Relaxed surfaces of ZrFeSi (Pnma)

Miller indices refer to the conventional cell with roughly a = 6.3 Å, b = 3.9 Å, c = 7.0 Å. A slab's termination, or an adsorbate's site, needn't be the most stable one. Unless it was free, the lattice is the bulk crystal's, which may come from another functional.

A (101) slab (8 Fe, 8 Si and 8 Zr atoms), relaxed in RPBE:
24
Lattice="4.0235 0 0 0 9.5282 0 0 0 22.7281" pbc="T T F"
Si 1.006 6.715 7.54
Zr 1.006 3.889 7.604
Zr 3.018 8.838 7.691
Fe 3.018 2.161 8.2
Si 1.006 1.096 8.408
Fe 3.018 6.301 8.56
Fe 1.006 8.314 9.304
Si 3.018 4.048 9.478
Fe 1.006 2.947 10.055
Zr 1.006 5.74 10.398
Zr 3.018 1.046 10.488
Si 3.018 7.692 10.459
Zr 1.006 8.482 12.24
Si 1.006 1.836 12.27
Zr 3.018 3.788 12.33
Fe 3.018 6.581 12.673
Si 1.006 5.48 13.25
Fe 3.018 1.215 13.424
Fe 1.006 3.228 14.168
Si 3.018 8.433 14.32
Fe 1.006 7.368 14.528
Zr 1.006 0.69 15.037
Zr 3.018 5.639 15.124
Si 3.018 2.813 15.188

A (101) slab with N added as an adsorbate (16 Fe, 1 N, 16 Si and 16 Zr atoms), relaxed in RPBE with the first 24 atoms held:
49
Lattice="8.047 0 0 0 9.5282 0 0 0 22.7281" pbc="T T F"
Si 1.006 6.715 6.29
Si 5.029 6.715 6.29
Zr 1.006 3.889 6.354
Zr 5.029 3.889 6.354
Zr 3.018 8.838 6.441
Zr 7.041 8.838 6.441
Fe 3.018 2.161 6.95
Fe 7.041 2.161 6.95
Si 1.006 1.096 7.158
Si 5.029 1.096 7.158
Fe 3.018 6.301 7.31
Fe 7.041 6.301 7.31
Fe 1.006 8.314 8.054
Fe 5.029 8.314 8.054
Si 3.018 4.048 8.228
Si 7.041 4.048 8.228
Fe 1.006 2.947 8.805
Fe 5.029 2.947 8.805
Zr 1.006 5.74 9.148
Zr 5.029 5.74 9.148
Zr 3.018 1.046 9.238
Zr 7.041 1.046 9.238
Si 3.018 7.692 9.209
Si 7.041 7.692 9.209
Si 5.029 1.823 11.005
Si 1.006 1.855 10.998
Zr 1.006 8.516 10.954
Zr 5.029 8.467 10.993
Zr 3.038 3.803 11.103
Zr 7.02 3.803 11.103
Fe 3.007 6.588 11.438
Fe 7.051 6.588 11.438
Si 1.006 5.512 11.909
Fe 3.009 1.194 12.126
Fe 7.05 1.193 12.126
Si 5.029 5.481 12.145
Fe 1.006 3.233 12.896
Fe 5.029 3.177 12.906
Si 3.015 8.425 12.994
Si 7.044 8.425 12.995
Fe 5.029 7.412 13.31
Fe 1.006 7.347 13.364
Zr 5.029 0.645 13.792
Zr 1.006 0.673 13.759
Si 3.022 2.73 13.923
Si 7.036 2.73 13.923
Zr 2.819 5.508 14.045
Zr 7.24 5.508 14.045
N 1.006 6.158 14.802

A (101) slab with N added as an adsorbate (16 Fe, 1 N, 16 Si and 16 Zr atoms), relaxed in RPBE with the first 24 atoms held:
49
Lattice="8.047 0 0 0 9.5282 0 0 0 22.7281" pbc="T T F"
Si 1.006 6.715 6.29
Si 5.029 6.715 6.29
Zr 1.006 3.889 6.354
Zr 5.029 3.889 6.354
Zr 3.018 8.838 6.441
Zr 7.041 8.838 6.441
Fe 3.018 2.161 6.95
Fe 7.041 2.161 6.95
Si 1.006 1.096 7.158
Si 5.029 1.096 7.158
Fe 3.018 6.301 7.31
Fe 7.041 6.301 7.31
Fe 1.006 8.314 8.054
Fe 5.029 8.314 8.054
Si 3.018 4.048 8.228
Si 7.041 4.048 8.228
Fe 1.006 2.947 8.805
Fe 5.029 2.947 8.805
Zr 1.006 5.74 9.148
Zr 5.029 5.74 9.148
Zr 3.018 1.046 9.238
Zr 7.041 1.046 9.238
Si 3.018 7.692 9.209
Si 7.041 7.692 9.209
Si 5.029 1.793 11.034
Si 1.006 1.851 11.044
Zr 1.006 8.5 11.006
Zr 5.029 8.461 10.999
Zr 3.044 3.763 11.064
Zr 7.014 3.763 11.064
Fe 3.011 6.585 11.442
Fe 7.048 6.585 11.442
Si 1.006 5.492 11.885
Si 5.029 5.485 11.924
Fe 2.998 1.182 12.206
Fe 7.061 1.182 12.206
Fe 5.029 3.215 12.945
Fe 1.006 3.408 13.099
Si 2.997 8.356 13.081
Si 7.062 8.356 13.081
Fe 1.006 7.244 13.325
Fe 5.029 7.324 13.323
Zr 1.006 0.65 13.792
Zr 5.029 0.602 13.806
Zr 3.111 5.479 13.902
Zr 6.948 5.479 13.902
Si 3.054 2.679 13.985
Si 7.004 2.679 13.985
N 1.006 5.362 13.981
